Relaxed surfaces of TbZn2Ga2 (I4/mmm)

Miller indices refer to the conventional cell with roughly a = 4.1 Å, c = 10.7 Å. A slab's termination, or an adsorbate's site, needn't be the most stable one. Unless it was free, the lattice is the bulk crystal's, which may come from another functional.

A (112) slab (12 Ga, 6 Tb and 12 Zn atoms), relaxed in r2SCAN:
30
Lattice="5.7905 0 0 0 6.0753 0 0 0 29.2588" pbc="T T F"
Ga 0 3.492 7.715
Zn 1.621 1.667 8.139
Zn 4.17 1.667 8.139
Tb 2.895 4.662 8.347
Ga 0 5.807 8.477
Ga 2.895 2.296 10.293
Zn 1.372 0.319 10.659
Zn 4.419 0.319 10.659
Tb 0 3.395 10.882
Ga 2.895 4.477 11.388
Ga 0 0.864 12.724
Tb 2.895 1.953 13.378
Zn 1.45 4.995 13.378
Zn 4.341 4.995 13.378
Ga 0 2.99 13.914
Ga 2.895 5.578 15.344
Tb 0 0.539 15.881
Zn 1.445 3.573 15.88
Zn 4.345 3.573 15.88
Ga 2.895 1.629 16.535
Ga 0 4.091 17.871
Tb 2.895 5.173 18.377
Zn 1.523 2.174 18.599
Zn 4.267 2.174 18.599
Ga 0 0.196 18.966
Ga 2.895 2.76 20.782
Tb 0 3.906 20.912
Zn 1.275 0.826 21.12
Zn 4.516 0.826 21.12
Ga 2.895 5.076 21.543

A (103) slab (12 Ga, 6 Tb and 12 Zn atoms), relaxed in r2SCAN:
30
Lattice="4.0945 0 0 -2.0472 8.1393 0 0 0 30.1577" pbc="T T F"
Zn 2.047 1.867 8.015
Ga 0 7.415 7.989
Ga 0 3.126 8.359
Tb 2.047 5.336 8.599
Zn 0 0.488 8.829
Zn 0 6.773 10.516
Ga 0 4.228 10.591
Tb 2.047 1.986 11.08
Ga 2.047 7.837 11.367
Zn 2.047 5.303 11.734
Zn 0 3.721 13.062
Ga 0 1.208 13.305
Tb 0 7.035 13.764
Ga 2.047 4.691 14.149
Zn 2.047 2.177 14.394
Zn 0 0.613 15.763
Ga 2.047 6.239 16.008
Tb 0 3.895 16.394
Ga 2.047 1.582 16.853
Zn 0 7.209 17.096
Zn 2.047 5.627 18.423
Ga 2.047 3.093 18.791
Tb 0 0.805 19.078
Zn 0 4.157 19.642
Ga 0 6.702 19.567
Zn 2.047 2.303 21.328
Tb 2.047 5.594 21.558
Ga 0 7.804 21.799
Zn 0 0.923 22.143
Ga 0 3.515 22.168

A (110) slab (20 Ga, 10 Tb and 20 Zn atoms), relaxed in r2SCAN:
50
Lattice="5.7905 0 0 0 10.6822 0 0 0 29.8562" pbc="T T F"
Ga 0 4.132 7.736
Ga 0 6.551 7.736
Tb 2.895 5.341 7.905
Zn 1.618 2.686 8.98
Zn 4.173 2.686 8.98
Zn 1.618 7.996 8.98
Zn 4.173 7.996 8.98
Ga 0 1.227 10.239
Ga 0 9.455 10.239
Tb 2.895 0 10.551
Ga 2.895 4.129 10.699
Tb 0 5.341 10.731
Ga 2.895 6.554 10.699
Zn 1.353 2.624 11.976
Zn 4.437 2.624 11.976
Zn 1.353 8.058 11.976
Zn 4.437 8.058 11.976
Tb 0 0 13.401
Ga 2.895 1.219 13.381
Ga 2.895 9.463 13.381
Ga 0 4.123 13.544
Ga 0 6.559 13.544
Tb 2.895 5.341 13.564
Zn 1.5 2.671 14.928
Zn 4.29 2.671 14.928
Zn 1.5 8.012 14.928
Zn 4.29 8.012 14.928
Tb 2.895 0 16.292
Ga 0 1.218 16.312
Ga 0 9.464 16.312
Ga 2.895 4.122 16.475
Tb 0 5.341 16.455
Ga 2.895 6.56 16.475
Zn 1.353 2.717 17.881
Zn 4.437 2.717 17.881
Zn 1.353 7.965 17.881
Zn 4.437 7.965 17.881
Tb 0 0 19.125
Ga 2.895 1.213 19.157
Ga 2.895 9.47 19.157
Tb 2.895 5.341 19.305
Ga 0 4.114 19.617
Ga 0 6.568 19.617
Zn 1.618 2.655 20.876
Zn 4.173 2.655 20.876
Zn 1.618 8.028 20.876
Zn 4.173 8.028 20.876
Tb 2.895 0 21.951
Ga 0 1.209 22.12
Ga 0 9.473 22.12

A (102) slab (14 Ga, 7 Tb and 14 Zn atoms), relaxed in r2SCAN:
35
Lattice="4.0945 0 0 0 13.4599 0 0 0 26.9072" pbc="T T F"
Ga 0 5.851 8.057
Zn 2.047 7.185 8.36
Tb 2.047 3.476 8.864
Zn 2.047 13.252 8.884
Ga 0 1.173 8.991
Ga 2.047 10.67 9.245
Zn 0 12.022 9.902
Tb 0 8.664 10.239
Zn 0 5.072 10.48
Ga 2.047 6.352 10.866
Ga 0 2.63 11.022
Zn 2.047 10.604 11.849
Tb 2.047 0.558 11.885
Zn 2.047 3.944 11.907
Ga 2.047 8.156 12.529
Ga 0 11.853 12.558
Zn 0 9.419 13.356
Tb 0 5.987 13.454
Zn 0 2.555 13.551
Ga 0 0.121 14.349
Ga 2.047 3.818 14.378
Zn 2.047 8.029 15
Tb 2.047 11.415 15.023
Zn 2.047 1.369 15.058
Ga 0 9.344 15.885
Ga 2.047 5.622 16.041
Zn 0 6.901 16.427
Tb 0 3.309 16.668
Zn 0 13.412 17.005
Ga 2.047 1.303 17.662
Ga 0 10.8 17.917
Tb 2.047 8.497 18.043
Zn 2.047 12.181 18.023
Zn 2.047 4.789 18.547
Ga 0 6.123 18.851
